Relaxed point defects in BeZnSi2P4 (I-4)

Each is one defect in a periodic cell, named by the atoms that it adds and removes. Nearby atoms may have rearranged, and its site needn't be the most stable one. Unless it was free, the lattice is the bulk crystal's, which may come from another functional.

One interstitial O atom (Be6OP24Si12Zn6, charge -2), loosely relaxed in r2SCAN:
49
Lattice="2.6212 -7.8637 -5.1781 2.6212 7.8637 -5.1781 7.8637 -2.6212 5.1781" pbc="T T T"
Zn 5.185 -2.621 -7.735
P 6.74 1.219 -6.474
P 6.657 -3.901 -6.44
P 3.864 -1.269 -6.373
P 9.172 -1.303 -6.35
P 3.975 4.009 -6.341
Si 5.263 -5.179 -5.199
Be 2.62 -2.593 -5.152
Be 7.909 -2.597 -5.153
Si 5.306 0.049 -5.208
Be 7.868 2.587 -5.184
Be 2.685 2.673 -5.188
Si 10.492 0.02 -5.137
P 3.95 -3.849 -3.961
P 3.995 1.404 -3.953
P 6.542 -6.428 -3.908
P 9.247 -3.842 -3.926
P 6.573 -1.349 -3.945
P 11.82 -1.312 -3.902
P 9.22 1.408 -3.908
P 6.58 3.816 -3.931
P 3.733 6.655 -3.926
Si 5.385 -8.038 -2.798
Zn 2.621 0.046 -2.669
Zn 7.917 -5.169 -2.551
Si 5.269 -2.618 -2.641
Si 10.528 -2.586 -2.575
Zn 7.869 0.044 -2.557
Si 5.305 2.615 -2.567
Zn 2.697 -5.225 -2.499
Si 10.551 2.602 -2.523
Zn 7.893 5.176 -2.539
P 3.99 -1.325 -1.42
P 9.258 -6.558 -1.226
P 6.489 -3.887 -1.229
P 9.272 -1.301 -1.228
P 1.28 1.339 -1.238
P 6.487 1.325 -1.181
P 9.298 3.913 -1.205
Be 10.447 -10.423 0.007
Si 7.877 -2.602 0.002
Si 7.887 2.622 -0.019
Si 2.765 -2.373 0.199
Be 4.819 -0.355 0.352
P 9.149 -3.995 1.232
O 3.715 -1.205 1.195
P 9.162 1.24 1.248
P 6.622 -1.289 1.294
Si 7.885 -0.003 2.601

One interstitial O atom (Be6OP24Si12Zn6), loosely relaxed in r2SCAN:
49
Lattice="2.6212 -7.8637 -5.1781 2.6212 7.8637 -5.1781 7.8637 -2.6212 5.1781" pbc="T T T"
Zn 5.223 2.626 -7.775
Zn 5.24 -2.661 -7.731
Si 7.758 -0.026 -7.684
P 6.65 -3.972 -6.389
P 3.861 -1.311 -6.404
P 9.07 -1.312 -6.394
P 6.553 1.299 -6.371
P 3.813 3.929 -6.431
Be 2.641 -7.821 -5.161
Si 5.258 -5.282 -5.159
Be 2.625 -2.639 -5.17
Si 5.167 5.259 -5.226
Be 7.855 -2.629 -5.139
Si 5.203 0.002 -5.144
P 9.204 1.397 -3.982
P 6.536 3.963 -4.037
P 3.954 -3.886 -3.947
P 9.185 -3.891 -3.926
P 6.508 -1.379 -3.913
P 11.755 -1.376 -3.937
P 3.939 1.402 -3.92
P 3.892 6.603 -3.924
P 6.418 -6.672 -3.806
Zn 7.932 -0.031 -2.656
Si 5.273 2.756 -2.709
Zn 7.85 -5.289 -2.597
Si 5.221 -2.64 -2.571
Si 10.478 -2.638 -2.574
Zn 2.624 0.021 -2.584
Zn 7.834 5.251 -2.578
P 6.739 1.575 -1.495
P 6.492 -3.932 -1.253
P 3.926 -1.37 -1.257
P 9.303 3.994 -1.264
P 9.249 -6.578 -1.245
P 9.235 -1.334 -1.236
P 1.251 1.332 -1.238
O 5.548 1.022 -0.623
Si 7.86 -7.867 -0.023
Be 5.231 -5.229 -0.021
Si 7.859 -2.64 -0.003
Be 10.465 -0.005 0.005
Si 7.974 2.73 0.001
Be 5.061 -0.157 0.172
P 9.181 -3.994 1.229
P 9.156 1.243 1.232
P 6.587 -1.296 1.266
Si 7.871 -5.227 2.572
Si 7.862 -0.006 2.585

One interstitial O atom (Be6OP24Si12Zn6, charge -1, atomic moments summing to 0.6 μB), loosely relaxed in r2SCAN:
49
Lattice="2.6212 -7.8637 -5.1781 2.6212 7.8637 -5.1781 7.8637 -2.6212 5.1781" pbc="T T T"
Zn 5.324 -2.587 -7.739
P 3.874 3.948 -6.454
P 6.649 -3.961 -6.399
P 3.851 -1.315 -6.426
P 9.11 -1.296 -6.426
P 6.601 1.286 -6.422
Si 5.191 -5.241 -5.213
Be 7.875 -2.618 -5.177
Si 5.227 -0.02 -5.194
Be 2.671 2.601 -5.223
Be 7.835 2.612 -5.174
Be 2.618 -2.62 -5.142
P 6.514 -1.402 -3.962
P 3.912 1.344 -3.973
P 6.5 3.885 -3.98
P 3.949 6.642 -3.957
P 6.481 -6.547 -3.909
P 3.937 -3.858 -3.941
P 9.167 -3.832 -3.915
P 11.768 -1.376 -3.933
P 9.178 1.375 -3.945
Si 5.197 2.643 -2.678
Si 5.243 -7.852 -2.605
Zn 2.624 -5.241 -2.616
Si 5.197 -2.597 -2.576
Si 10.47 -2.615 -2.588
Zn 7.865 -0.041 -2.65
Si 10.442 2.642 -2.564
Zn 7.838 -5.191 -2.544
Zn 2.569 0.052 -2.545
Zn 7.839 5.124 -2.52
P 6.47 1.354 -1.44
P 1.142 1.403 -1.271
P 9.235 -6.535 -1.176
P 6.424 -3.91 -1.219
P 4.015 -1.263 -1.215
P 9.224 -1.322 -1.239
P 9.184 3.828 -1.134
Si 2.623 -2.581 -0.058
Si 7.868 -7.855 0.001
Si 7.865 -2.669 -0.013
Si 7.721 2.37 0.179
Be 5.629 0.351 0.299
O 6.778 1.16 1.135
P 9.399 1.235 1.247
P 9.158 -4.001 1.267
P 6.571 -1.461 1.304
Si 7.728 0.191 2.334
Be 7.834 -2.611 5.142
